Relaxed crystal structures

Pr2O2Te (I4/mmm), relaxed in HSE06:
{"group": "I4/mmm", "cell": {"a": 4.086, "c": 13.047}, "sites": [["Pr", "4e", 0, 0, 0.3402], ["O", "4d", 0, 0.5, 0.25], ["Te", "2a", 0, 0, 0]]}

HgTeO4 (P2/c), relaxed in HSEsol:
{"group": "P2/c", "cell": {"a": 5.312, "b": 6.336, "c": 5.108, "beta": 102.55}, "sites": [["Hg", "2e", 0, 0.1866, 0.25], ["Te", "2f", 0.5, 0.6367, 0.25], ["O", "4g", 0.2694, 0.1566, 0.5923], ["O", "4g", 0.3026, 0.4133, 0.0242]]}

MgTeO4 (P21/c), relaxed in HSE06:
{"group": "P2_1/c", "cell": {"a": 5.58, "b": 4.675, "c": 5.537, "beta": 112.74}, "sites": [["Te", "2a", 0, 0, 0], ["Mg", "2d", 0.5, 0, 0.5], ["O", "4e", 0.857, 0.282, 0.1718], ["O", "4e", 0.3205, 0.3245, 0.6322]]}
